Relaxed point defects in AgLi3Te2 (I-42d)

Each is one defect in a periodic cell, named by the atoms that it adds and removes. Nearby atoms may have rearranged, and its site needn't be the most stable one. Unless it was free, the lattice is the bulk crystal's, which may come from another functional.

One interstitial H atom (Ag10HLi30Te20, charge +1), loosely relaxed in r2SCAN:
61
Lattice="9.8167 3.2722 -6.5493 -3.2722 9.8167 -6.5493 9.8167 3.2722 6.5493" pbc="T T T"
Li 6.534 12.965 -9.911
Ag 6.568 9.809 -9.837
Li 9.876 13.05 -9.75
Te 4.917 8.124 -8.204
Te 8.199 11.508 -8.19
Te 11.476 14.665 -8.192
Li 0.384 9.541 -6.971
Li 6.512 9.856 -6.687
Li 6.527 6.533 -6.58
Li 9.766 6.605 -6.561
Ag 9.871 9.83 -6.562
Li 6.582 13.092 -6.552
Li 13.111 13.082 -6.578
Ag 3.33 9.84 -6.548
Li 3.302 6.599 -6.425
Li 9.83 13.099 -6.449
Te 11.598 4.828 -4.996
Te 8.104 8.209 -4.966
Te 4.975 4.903 -4.95
Te 1.58 8.206 -4.905
Te 4.994 11.478 -4.921
Te 11.54 11.474 -4.935
Te 14.673 14.706 -4.935
H 10.665 5.969 -4.032
Li 3.287 3.278 -3.41
Li 3.306 9.842 -3.397
Li 16.364 9.827 -3.408
Li 9.826 9.903 -3.427
Li 6.565 3.28 -3.334
Ag 3.305 6.538 -3.294
Li 6.556 9.837 -3.286
Li 13.108 9.851 -3.318
Ag 9.84 13.104 -3.313
Li 0 6.528 -3.175
Li 6.478 6.521 -3.208
Li 13.114 13.093 -3.188
Li 13.238 6.626 -3.107
Ag 9.426 6.98 -2.894
Te 4.956 1.723 -1.667
Te 1.654 4.837 -1.656
Te 8.205 4.827 -1.667
Te 4.929 8.252 -1.665
Te 17.996 8.259 -1.664
Te 11.504 8.285 -1.639
Te 8.199 11.412 -1.628
Li 3.342 3.308 -0.074
Li 16.376 6.548 -0.124
Ag 19.56 6.528 -0.051
Li 3.286 6.56 -0.136
Li 9.867 6.527 -0.046
Ag 13.085 6.516 -0.007
Ag 6.567 6.555 -0.038
Li 9.818 9.795 0.026
Li 6.567 3.295 0.115
Li 6.559 9.791 0.1
Te 4.847 4.918 1.612
Te 11.404 4.905 1.641
Te 8.262 8.169 1.627
Ag 6.543 3.276 3.248
Li 9.833 6.541 3.258
Li 9.828 3.29 3.372

One interstitial H atom (Ag10HLi30Te20, charge -1), loosely relaxed in r2SCAN:
61
Lattice="9.8167 3.2722 -6.5493 -3.2722 9.8167 -6.5493 9.8167 3.2722 6.5493" pbc="T T T"
Ag 6.577 9.767 -9.799
Li 6.591 13.013 -9.834
Li 9.811 13.059 -9.847
Te 8.223 11.485 -8.177
Te 11.462 14.593 -8.212
Te 4.968 8.071 -8.145
Li -0.006 9.816 -6.729
Ag 3.287 9.805 -6.589
Li 6.581 9.764 -6.646
Li 13.17 13.027 -6.624
Li 3.259 6.579 -6.475
Ag 9.914 9.849 -6.534
Li 6.579 13.02 -6.496
Li 9.855 6.635 -6.446
Li 9.864 13.052 -6.418
Li 6.757 6.246 -6.276
Ag 8.889 4.181 -5.636
Te 14.717 14.587 -4.958
Te 4.705 4.856 -4.946
Te 11.544 4.859 -4.946
Te 1.551 8.19 -4.934
Te 8.196 8.257 -4.919
Te 4.992 11.4 -4.902
Te 11.627 11.452 -4.928
H 7.652 5.08 -4.713
Li 6.787 3.524 -3.595
Li 3.269 3.184 -3.364
Li 3.31 9.751 -3.403
Li 9.863 9.861 -3.362
Li 6.742 6.374 -3.337
Ag 9.849 6.521 -3.272
Ag 3.192 6.578 -3.275
Li 6.628 9.801 -3.274
Li 13.152 9.809 -3.262
Li 16.39 9.801 -3.346
Ag 9.901 13.052 -3.251
Li 0.028 6.518 -3.179
Li 13.066 6.502 -3.197
Li 13.176 13.121 -3.153
Li 6.585 13.004 -3.084
Te 18.022 8.203 -1.751
Te 4.975 1.725 -1.676
Te 4.99 8.165 -1.71
Te 11.492 8.234 -1.66
Te 8.244 11.357 -1.652
Te 1.662 4.814 -1.642
Te 8.264 4.808 -1.527
Ag 13.01 6.429 -0.056
Li 3.342 6.512 -0.134
Li 9.894 6.528 -0.081
Li 16.259 6.532 -0.131
Li 3.312 3.229 -0.016
Ag 6.572 6.513 0.017
Li 6.624 9.812 0.04
Li 9.837 9.796 -0.04
Li 6.583 3.248 0.103
Te 4.861 4.879 1.636
Te 8.29 8.156 1.632
Te 11.403 4.819 1.67
Ag 6.542 3.209 3.26
Li 9.847 6.509 3.258

One interstitial H atom (Ag10HLi30Te20, atomic moments summing to 0.6 μB), loosely relaxed in r2SCAN:
61
Lattice="9.8167 3.2722 -6.5493 -3.2722 9.8167 -6.5493 9.8167 3.2722 6.5493" pbc="T T T"
Ag 6.624 9.757 -9.786
Li 6.627 12.968 -9.788
Li 9.849 13.049 -9.81
Te 4.948 8.084 -8.166
Te 11.491 14.633 -8.185
Te 8.249 11.47 -8.148
Li -0.012 9.778 -6.724
Li 6.565 9.784 -6.642
Li 13.151 13.06 -6.575
Li 6.627 6.45 -6.524
Li 3.248 6.564 -6.496
Li 9.902 6.676 -6.502
Ag 3.321 9.819 -6.547
Ag 9.91 9.792 -6.515
Li 6.593 13.047 -6.513
Li 9.883 13.062 -6.415
Ag 8.969 4.197 -5.627
H 7.256 4.628 -5.172
Te 11.56 4.846 -4.946
Te 4.855 4.914 -4.894
Te 1.576 8.187 -4.936
Te 8.156 8.168 -4.925
Te 5.019 11.431 -4.894
Te 11.609 11.436 -4.919
Te 14.737 14.616 -4.89
Li 6.624 3.277 -3.351
Li 3.321 9.792 -3.393
Li 9.842 9.832 -3.372
Li 16.389 9.829 -3.378
Li 3.297 3.175 -3.349
Ag 9.806 6.454 -3.329
Li 6.63 9.811 -3.272
Li 13.132 9.785 -3.269
Ag 9.88 13.044 -3.266
Li 0.038 6.523 -3.188
Li 6.61 6.511 -3.178
Li 13.086 6.502 -3.183
Ag 3.248 6.648 -3.247
Li 6.626 13.035 -3.086
Li 13.127 13.082 -3.139
Te 1.706 4.84 -1.66
Te 11.476 8.196 -1.67
Te 18.065 8.257 -1.735
Te 8.246 11.348 -1.659
Te 4.958 1.695 -1.641
Te 8.22 4.798 -1.609
Te 4.987 8.236 -1.646
Li 3.356 6.533 -0.109
Li 9.865 6.512 -0.108
Li 16.359 6.554 -0.111
Li 3.32 3.252 -0.012
Ag 6.576 6.515 0.016
Ag 13.076 6.493 -0.033
Li 9.849 9.789 -0.049
Li 6.581 3.238 0.126
Li 6.646 9.857 0.072
Te 4.877 4.875 1.648
Te 11.434 4.866 1.646
Te 8.299 8.161 1.62
Li 9.891 6.55 3.233
Ag 6.568 3.238 3.282
